Relaxed structures from a DFT study of these cases:
- MoO2Cl2 adsorbed on a full inhibitor layer of butanethiol (bound by BuSH + OH* → C4H9S* + H2O; 4.1 per nm²) on amorphous WO3 with 4.1 OH per nm² (a model of tungsten's native oxide)
- the reaction [C4H9S]* + MoO2Cl2 → Cl* + [C4H9S]MoO2Cl at a full inhibitor layer of butanethiol (bound by BuSH + OH* → C4H9S* + H2O; 4.1 per nm²) on amorphous WO3 with 4.1 OH per nm² (a model of tungsten's native oxide)
- MoO2Cl2 adsorbed on a full inhibitor layer of butanethiol (bound by BuSH + OH* → C4H9S* + H2O; 4.1 per nm²), less one molecule per cell, on amorphous WO3 with 4.1 OH per nm² (a model of tungsten's native oxide)
- the reaction [C4H9S]* + MoO2Cl2 → Cl* + [C4H9S]MoO2Cl at a full inhibitor layer of butanethiol (bound by BuSH + OH* → C4H9S* + H2O; 4.1 per nm²), less one molecule per cell, on amorphous WO3 with 4.1 OH per nm² (a model of tungsten's native oxide)
- the reaction O-H* + MoO2Cl2 → O-MoO2Cl* + HCl at a full inhibitor layer of butanethiol (bound by BuSH + OH* → C4H9S* + H2O; 4.1 per nm²), less one molecule per cell, on amorphous WO3 with 4.1 OH per nm² (a model of tungsten's native oxide)

They can include metastable forms and reference structures, such as a clean host or a free molecule. Learned potentials proposed many of the starting structures, and made any amorphous part.

A slab (C20Cl2H46MoO72S5W24), relaxed in r2SCAN+rVV10 with the first 41 atoms held:
170
Lattice="13 0 0 -6.5 11.2583 0 0 0 32.5" pbc="T T F"
O 9.265 6.312 6
O 4.03 7.802 6.834
O 5.083 1.396 6.901
O 6.802 7.093 6.996
W 8.525 6.497 7.505
O 9.619 2.319 7.848
W 5.19 7.299 7.954
O -4.59 11.031 8.09
O 8.461 4.839 8.161
O -3.351 7.589 8.39
W 5.209 1.922 8.495
O -0.436 8.037 8.541
O 4.078 3.421 8.591
O 6.772 2.964 8.651
O 0 2.267 8.779
O 4.562 5.848 8.786
O 1.914 5.646 9.039
W 8.707 3.062 9.056
O 5.324 8.605 9.173
O 6.236 0.538 9.312
O -2.498 9.727 9.434
O 3.776 1.086 9.534
O 7.17 6.813 9.628
W -1.751 8.041 9.59
W 3.143 4.679 9.686
W -3.952 10.958 9.659
O -5.116 9.355 10.006
O -2.032 6.262 10.066
O 8.383 1.628 10.191
O 9.856 3.882 10.182
O 2.038 3.284 10.321
W 0.402 2.379 10.408
O 1.269 0.734 10.642
W 6.707 8.163 10.662
O -0.513 4.042 10.75
W 7.045 0.512 11.014
O 11.819 1.503 11.228
O 2.555 7.682 11.188
O 1.342 10.29 11.179
O 3.686 5.254 11.291
O -0.996 8.367 11.286
O 5.649 9.846 11.235
W -1.914 4.955 11.459
O 5.264 7.3 11.619
O 5.368 0.238 11.755
O -3.477 10.404 11.78
O 9.233 5.729 11.959
O 7.723 7.906 12.206
W 5.116 11.217 12.18
W 3.572 7.004 12.358
O 7.295 1.665 12.55
O -1.009 6.128 12.496
O 3.152 1.68 12.635
O 3.445 10.932 12.699
O 0.467 2.604 12.82
O 10.645 3.758 12.765
W 3.87 0.177 12.949
W -0.719 8.19 13.198
W 8.768 6.773 13.321
O -2.757 7.767 13.277
O 1.062 8.714 13.363
O 2.215 6.131 13.462
O 3.687 8.446 13.551
O 6.136 11.109 13.594
O -1.301 9.75 13.663
O 4.49 5.66 13.865
O 7.146 5.915 13.905
O 5.254 1.078 14.213
O 2.246 3.632 14.266
W 2.455 9.783 14.254
O 1.378 11.192 14.315
W 6.873 1.812 14.409
O 8.882 2.624 14.52
W 0.491 2.977 14.53
O 9.604 5.425 14.54
O -3.671 10.82 14.524
O 11.447 1.976 14.696
O 6.392 3.468 14.747
W 10.249 3.712 14.725
O -0.787 4.275 14.755
O 8.297 8.083 14.936
W 2.894 5.242 15.001
O 3.964 10.699 15.181
W 5.931 5.607 15.271
S -0.738 7.266 15.366
O 0.696 1.422 15.475
W -4.656 9.727 15.598
W 11.906 0.423 15.672
O 2.165 9.066 15.84
O 5.643 7.18 15.851
O 4.35 4.621 15.959
O 2.642 6.689 16.049
H -1.676 9.392 16.016
O 6.639 10.228 16.033
C -0.882 8.773 16.431
H 0.047 9.333 16.352
S 7.284 1.097 16.628
H 2.815 2.31 16.75
S 1.319 4.21 16.776
S 10.074 3.562 17.014
S 7.246 5.071 17.113
O -3.848 9.606 17.09
O 11.522 0.897 17.266
H 5.787 2.889 17.304
H -1.124 5.137 17.277
C 2.411 2.951 17.538
H 8.41 7.102 17.549
Mo 3.013 8.061 17.474
O 4.232 9.22 17.591
C 6.125 1.955 17.752
H 5.258 1.296 17.856
C -1.988 4.86 17.88
H -2.656 5.724 17.934
H 6.683 7.269 17.902
C -1.161 8.399 17.873
H 3.239 3.498 17.994
C 7.553 6.624 18.033
H -2.156 7.951 17.957
H 0.716 1.752 18.096
H -0.435 7.658 18.213
H 2.855 0.41 18.327
O 1.78 8.52 18.521
H -1.881 10.324 18.49
C 1.622 2.152 18.561
H -0.129 10.153 18.553
Cl 3.954 6.342 18.7
C -1.073 9.639 18.762
H 10.739 0.76 18.921
H 7.746 2.734 18.92
C 2.432 1.001 19.146
C 6.813 2.186 19.089
H -0.971 3.463 19.145
C -1.592 4.357 19.257
H 1.291 2.819 19.364
H 7.101 1.224 19.526
H 0.062 5.71 19.502
C 7.837 6.354 19.496
H -5.722 10.897 19.459
H 5.646 3.916 19.598
H 8.687 5.669 19.598
H 3.281 1.398 19.712
H -4.082 8.2 19.691
H 10.516 4.036 19.806
C 1.587 0.099 20.033
H 6.976 5.855 19.952
Cl 10.284 0.743 20.14
C 5.938 2.967 20.062
C -0.84 5.418 20.052
H -1.458 6.319 20.13
H 5.008 2.419 20.247
C 8.132 7.658 20.229
H 7.245 8.298 20.19
C -1.144 9.307 20.245
H -0.303 8.674 20.538
H -2.068 8.777 20.493
H -4.312 10.557 20.468
H 1.13 0.662 20.85
H -1.109 10.213 20.853
H 7.587 3.764 21.222
C 6.652 3.222 21.383
H 0.167 4.036 21.385
C -0.464 4.926 21.443
H -3.543 6.822 21.73
C 8.549 7.428 21.675
H 6.902 2.282 21.879
H -1.353 4.659 22.018
H 0.082 5.689 21.998
H 6.034 3.81 22.064
H 7.767 6.904 22.228
H -4.254 8.371 22.187

A slab (C20ClH45MoO72S5W24), relaxed in r2SCAN+rVV10 with the first 41 atoms held:
168
Lattice="13 0 0 -6.5 11.2583 0 0 0 32.5" pbc="T T F"
O 9.265 6.312 6
O 4.03 7.802 6.834
O 5.083 1.396 6.901
O 6.802 7.093 6.996
W 8.525 6.497 7.505
O 9.619 2.319 7.848
W 5.19 7.299 7.954
O -4.59 11.031 8.09
O 8.461 4.839 8.161
O -3.351 7.589 8.39
W 5.209 1.922 8.495
O -0.436 8.037 8.541
O 4.078 3.421 8.591
O 6.772 2.964 8.651
O 0 2.267 8.779
O 4.562 5.848 8.786
O 1.914 5.646 9.039
W 8.707 3.062 9.056
O 5.324 8.605 9.173
O 6.236 0.538 9.312
O -2.498 9.727 9.434
O 3.776 1.086 9.534
O 7.17 6.813 9.628
W -1.751 8.041 9.59
W 3.143 4.679 9.686
W -3.952 10.958 9.659
O -5.116 9.355 10.006
O -2.032 6.262 10.066
O 8.383 1.628 10.191
O 9.856 3.882 10.182
O 2.038 3.284 10.321
W 0.402 2.379 10.408
O 1.269 0.734 10.642
W 6.707 8.163 10.662
O -0.513 4.042 10.75
W 7.045 0.512 11.014
O 11.819 1.503 11.228
O 2.555 7.682 11.188
O 1.342 10.29 11.179
O 3.686 5.254 11.291
O -0.996 8.367 11.286
O 5.648 9.845 11.234
W -1.913 4.957 11.459
O 5.264 7.302 11.621
O 5.368 0.241 11.755
O -3.477 10.403 11.78
O 9.235 5.73 11.956
O 7.724 7.904 12.204
W 5.118 11.217 12.182
W 3.571 7.005 12.359
O -1.006 6.129 12.494
O 3.151 1.679 12.639
O 7.298 1.664 12.551
O 3.446 10.933 12.707
O 0.466 2.605 12.815
O 10.643 3.758 12.763
W 3.87 0.175 12.949
W -0.709 8.195 13.197
W 8.773 6.773 13.321
O -2.755 7.768 13.278
O 1.064 8.717 13.37
O 2.215 6.132 13.463
O 3.683 8.445 13.555
O 6.142 11.107 13.59
O -1.299 9.753 13.66
O 4.489 5.656 13.859
O 7.146 5.913 13.897
O 5.254 1.08 14.217
O 2.242 3.633 14.266
W 2.471 9.793 14.267
O 1.376 11.189 14.322
W 6.874 1.809 14.408
O 8.883 2.618 14.521
W 0.486 2.977 14.524
O 9.601 5.422 14.535
O -3.669 10.818 14.525
O 11.453 1.981 14.694
O 6.397 3.467 14.747
W 10.249 3.707 14.72
O -0.787 4.279 14.753
O 8.292 8.081 14.933
W 2.895 5.24 15
O 3.962 10.704 15.193
W 5.932 5.605 15.261
S -0.742 7.267 15.364
O 0.7 1.424 15.474
W -4.655 9.724 15.598
W 11.913 0.431 15.691
O 5.642 7.178 15.842
O 2.172 9.062 15.85
O 4.352 4.617 15.953
H -1.676 9.394 16.01
O 6.645 10.23 16.042
O 2.646 6.685 16.05
H 0.05 9.341 16.332
C -0.877 8.779 16.421
S 7.284 1.099 16.632
H 2.821 2.316 16.735
S 1.322 4.211 16.782
S 10.075 3.565 17.011
S 7.249 5.078 17.106
O -3.843 9.597 17.089
O 11.538 0.914 17.272
H 5.795 2.899 17.305
H -1.126 5.145 17.26
C 2.422 2.952 17.529
H 8.413 7.11 17.54
Mo 3.02 8.058 17.471
O 4.254 9.2 17.588
C 6.14 1.97 17.759
H 5.274 1.313 17.884
C -1.987 4.867 17.867
H -2.656 5.731 17.923
H 6.685 7.28 17.885
C -1.145 8.41 17.866
H 3.254 3.497 17.98
C 7.554 6.634 18.02
H -2.139 7.96 17.958
H 0.743 1.735 18.103
H -0.414 7.673 18.204
H 2.886 0.409 18.294
O 1.801 8.521 18.535
H -0.111 10.164 18.539
H -1.862 10.339 18.473
C 1.651 2.142 18.557
Cl 3.959 6.331 18.697
C -1.056 9.654 18.749
H 7.766 2.773 18.901
C 2.485 0.999 19.123
C 6.841 2.218 19.087
H -0.951 3.486 19.133
C -1.582 4.373 19.245
H 1.324 2.802 19.368
H 7.134 1.26 19.531
H 0.055 5.745 19.489
C 7.832 6.364 19.485
H -5.654 10.894 19.496
H 5.667 3.945 19.587
H 8.671 5.664 19.586
H 3.348 1.405 19.661
H -4.049 8.188 19.681
H 10.527 4.048 19.796
H 6.963 5.882 19.942
C 1.678 0.091 20.039
C -0.845 5.444 20.038
C 5.969 3.003 20.061
H -1.474 6.338 20.113
C 8.153 7.661 20.218
H 7.28 8.32 20.176
C -1.13 9.328 20.234
H 5.045 2.451 20.259
H -4.202 10.546 20.441
H -0.293 8.692 20.53
H -2.056 8.804 20.484
H -1.093 10.237 20.839
H 1.261 0.65 20.881
H 7.619 3.828 21.201
C 6.687 3.283 21.374
H 0.186 4.087 21.378
C -0.463 4.964 21.431
H -3.551 6.788 21.721
C 8.561 7.423 21.664
H 6.943 2.352 21.886
H 6.071 3.879 22.049
H -1.35 4.683 22.006
H 0.067 5.739 21.987
H 7.762 6.924 22.218
H -4.213 8.36 22.175

A slab (C20H46O70S5W24), relaxed in r2SCAN+rVV10 with the first 41 atoms held:
165
Lattice="13 0 0 -6.5 11.2583 0 0 0 30" pbc="T T F"
O 9.265 6.312 6
O 4.03 7.802 6.834
O 5.083 1.396 6.901
O 6.802 7.093 6.995
W 8.525 6.497 7.505
O 9.619 2.319 7.848
W 5.19 7.299 7.954
O -4.59 11.031 8.09
O 8.461 4.839 8.161
O -3.351 7.589 8.39
W 5.209 1.922 8.495
O -0.436 8.037 8.541
O 4.078 3.421 8.591
O 6.772 2.964 8.651
O 0 2.267 8.779
O 4.562 5.848 8.786
O 1.914 5.646 9.039
W 8.707 3.062 9.056
O 5.324 8.605 9.173
O 6.236 0.538 9.312
O -2.498 9.727 9.434
O 3.776 1.086 9.534
O 7.17 6.813 9.628
W -1.751 8.041 9.59
W 3.143 4.679 9.686
W -3.952 10.958 9.659
O -5.116 9.355 10.006
O -2.032 6.262 10.066
O 8.383 1.628 10.191
O 9.856 3.882 10.182
O 2.038 3.284 10.321
W 0.402 2.379 10.408
O 1.269 0.734 10.642
W 6.707 8.163 10.662
O -0.513 4.042 10.75
W 7.045 0.512 11.014
O 11.819 1.503 11.228
O 2.555 7.682 11.188
O 1.342 10.29 11.179
O 3.686 5.254 11.291
O -0.996 8.367 11.286
O 5.658 9.814 11.304
W -1.93 4.943 11.466
O 5.278 7.259 11.599
O 5.361 0.147 11.713
O -3.508 10.336 11.752
O 9.214 5.671 11.958
O 7.705 7.85 12.199
W 5.094 11.221 12.205
W 3.595 7.027 12.335
O 3.197 1.667 12.403
O -1.018 6.104 12.496
O 7.216 1.599 12.601
O 3.442 10.972 12.705
O 10.676 3.738 12.822
W 3.85 0.175 12.863
O 0.6 2.896 13.039
O -2.781 7.745 13.193
W -0.764 8.21 13.166
W 8.768 6.74 13.323
O 0.983 8.62 13.35
O 2.343 6.096 13.465
O 3.682 8.439 13.525
O -1.374 9.734 13.7
O 6.08 11.186 13.655
O 4.629 5.612 13.896
O 7.155 5.917 14.002
O 5.164 0.97 14.204
O 2.846 3.399 14.172
W 2.426 9.648 14.424
O -3.805 10.948 14.415
W 6.75 1.769 14.486
O 8.572 2.822 14.507
O 9.603 5.421 14.52
O 1.37 11.096 14.462
W 0.682 3.233 14.747
W 10.112 3.633 14.707
O 10.879 1.743 14.76
O 6.114 3.334 14.915
W 3.067 4.993 14.853
O -4.657 8.15 14.866
O -0.934 3.978 15.022
H 0.565 6.026 15.144
S -0.948 7.16 15.331
O 3.947 10.405 15.323
O 1.192 5.24 15.351
W 5.929 5.951 15.387
O 0.373 1.627 15.457
W -4.651 9.799 15.536
W 11.732 0.416 15.671
O 5.816 7.596 15.733
O 2.015 8.7 15.779
O 6.698 10.355 16.048
O 4.279 5.324 16.239
H -0.123 9.3 16.157
H 2.646 1.226 16.331
C -0.73 8.499 16.569
S 7.23 1.058 16.696
H 4.076 2.138 16.781
H -1.733 8.884 16.758
S 2.117 3.49 16.872
S 9.962 3.547 17.038
O -3.732 9.728 16.977
C 3.04 1.937 17.055
H 8.928 6.907 17.055
S 7.203 5.254 17.184
O 11.404 0.843 17.288
H -0.671 3.639 17.399
H 5.993 2.969 17.529
H 0.839 7.449 17.6
H 7.427 7.597 17.706
H -1.451 5.179 17.76
C 8.108 6.747 17.759
C -0.108 7.941 17.837
C -1.529 4.097 17.89
C 6.379 2.054 17.975
H 1.151 0.202 18.205
H 5.532 1.438 18.283
H -0.767 7.18 18.274
H 0.789 9.801 18.391
C 2.915 1.399 18.475
H 3.557 0.514 18.556
H 0.815 1.846 18.685
C 1.494 1.006 18.862
H 8.087 2.989 18.89
H -2.794 7.975 18.92
C 0.137 9.053 18.85
H -0.81 9.562 19.071
H 8.439 0.556 19.219
H 3.301 2.144 19.181
C 7.253 2.348 19.185
H 9.269 5.643 19.182
C 8.63 6.532 19.166
H 11.424 2.604 19.423
C -1.568 3.697 19.355
C -3.577 7.743 19.649
H 0.553 3.918 19.656
H -4.232 8.62 19.666
H 10.504 4.046 19.822
H 7.797 6.331 19.847
C 7.781 1.11 19.896
H 6.637 2.934 19.881
H 1.717 8.037 19.926
H -0.37 5.358 20.017
H 6.943 0.443 20.13
C -0.376 4.267 20.118
C 0.765 8.531 20.135
C 1.395 0.561 20.313
H -4.444 10.97 20.507
H 0.378 0.258 20.567
H 0.114 7.804 20.626
H 0.956 9.339 20.844
H 1.687 1.366 20.992
H 9.393 2.099 20.953
H -2.279 6.661 21.008
C -2.961 7.516 21.022
C 8.537 1.456 21.171
H -2.394 8.388 21.354
C -0.409 3.883 21.591
H 8.915 0.561 21.669
H -0.402 2.797 21.71
H -3.73 7.311 21.771
H 7.895 1.987 21.879
H -1.313 4.262 22.074
H 0.451 4.285 22.129

A slab (C16ClH37O70S4W24), relaxed in r2SCAN+rVV10 with the first 41 atoms held:
152
Lattice="13 0 0 -6.5 11.2583 0 0 0 32.5" pbc="T T F"
O 9.265 6.312 6
O 4.03 7.802 6.834
O 5.083 1.396 6.901
O 6.802 7.093 6.996
W 8.525 6.497 7.505
O 9.619 2.319 7.848
W 5.19 7.299 7.954
O -4.59 11.031 8.09
O 8.461 4.839 8.161
O -3.351 7.589 8.39
W 5.209 1.922 8.495
O -0.436 8.037 8.541
O 4.078 3.421 8.591
O 6.772 2.964 8.651
O 0 2.267 8.779
O 4.562 5.848 8.786
O 1.914 5.646 9.039
W 8.707 3.062 9.056
O 5.324 8.605 9.173
O 6.236 0.538 9.312
O -2.498 9.727 9.434
O 3.776 1.086 9.534
O 7.17 6.813 9.628
W -1.751 8.041 9.59
W 3.143 4.679 9.686
W -3.952 10.958 9.659
O -5.116 9.355 10.006
O -2.032 6.262 10.066
O 8.383 1.628 10.191
O 9.856 3.882 10.182
O 2.038 3.284 10.321
W 0.402 2.379 10.408
O 1.269 0.734 10.642
W 6.707 8.163 10.662
O -0.513 4.042 10.75
W 7.045 0.512 11.014
O 11.819 1.503 11.228
O 2.555 7.682 11.188
O 1.342 10.29 11.179
O 3.686 5.254 11.291
O -0.996 8.367 11.286
O 5.703 9.832 11.27
W -1.931 4.943 11.452
O 5.24 7.315 11.639
O 5.378 0.157 11.757
O -3.497 10.367 11.765
O 9.226 5.716 11.954
O 7.704 7.861 12.205
W 5.139 11.219 12.192
W 3.57 7.032 12.372
O 3.194 1.677 12.528
O 7.221 1.721 12.505
O -1.016 6.099 12.485
O 3.492 10.918 12.651
O 0.623 2.702 12.807
O 10.611 3.72 12.763
W 3.851 0.163 12.917
W -0.765 8.194 13.182
W 8.776 6.753 13.334
O -2.759 7.755 13.253
O 0.989 8.709 13.303
O 2.284 5.977 13.506
O 3.542 8.374 13.626
O 6.13 11.169 13.647
O -1.372 9.718 13.737
O 4.578 5.744 13.987
O 7.205 5.875 13.97
O 7.967 0.073 14.248
O 5.215 1.018 14.19
W 6.797 1.827 14.369
W 2.307 9.769 14.381
W 0.73 3.098 14.498
O 2.642 3.396 14.528
O 9.651 5.428 14.514
O -3.752 10.917 14.485
O 8.66 2.807 14.579
O 6.201 3.467 14.616
O 10.968 1.738 14.689
W 10.195 3.658 14.691
O -0.849 3.988 14.742
O -4.667 8.126 14.917
W 3.046 5.158 15.011
S -0.703 7.091 15.285
O 3.918 10.406 15.293
W 6.052 5.541 15.374
O 0.495 1.638 15.461
W 11.73 0.376 15.619
W -4.663 9.779 15.583
O 1.203 4.697 15.748
H 0.55 5.43 15.825
O 1.632 9.208 15.829
O 6.66 10.308 16.017
O 4.438 4.617 16.081
O 5.93 7.084 16.07
H -0.659 9.315 16.238
Cl 2.763 6.83 16.544
S 7.003 1.192 16.647
H -2.162 8.436 16.593
C -1.078 8.362 16.552
H 4.968 2.517 16.685
H 4.668 0.783 16.832
S 10.244 3.608 17.036
S 7.339 4.693 17.099
O -3.826 9.725 17.07
O 11.452 0.85 17.23
C 5.299 1.606 17.186
H -0.824 4.989 17.243
H -0.417 3.261 17.34
H 8.992 6.366 17.427
C -1.109 4.033 17.679
H 7.382 6.987 17.834
H 0.54 7.732 17.819
C -0.527 7.949 17.903
C 8.061 6.143 17.958
H -1.021 7.03 18.244
H 3.371 2.898 18.578
H -0.199 9.947 18.588
C 5.196 1.768 18.691
H 3.132 1.165 18.757
C -0.738 9.058 18.931
H 5.82 2.608 19.011
H -1.799 9.327 18.97
C 3.744 2.008 19.099
H 5.578 0.874 19.195
C -1.099 4.115 19.194
H 0.681 5.328 19.231
H 0.982 3.607 19.368
C 8.329 5.835 19.419
H -1.78 4.906 19.528
H 8.897 4.903 19.502
H -2.967 7.137 19.537
H -1.465 3.176 19.62
C 0.312 4.408 19.7
H 7.379 5.669 19.938
H -4.471 7.903 19.989
C -3.902 6.972 20.085
H 0.824 8.402 20.281
C -0.241 8.646 20.309
C 3.586 2.185 20.603
H -0.774 7.761 20.669
H 2.541 2.326 20.883
H 4.147 3.053 20.957
H -0.384 9.441 21.042
H 3.958 1.309 21.139
C 0.371 4.541 21.214
C -3.6 6.689 21.55
H 1.387 4.742 21.557
H -0.266 5.359 21.561
H 0.028 3.625 21.702
H -3.001 5.782 21.658
H -3.05 7.511 22.01
H 8.479 6.545 22.118
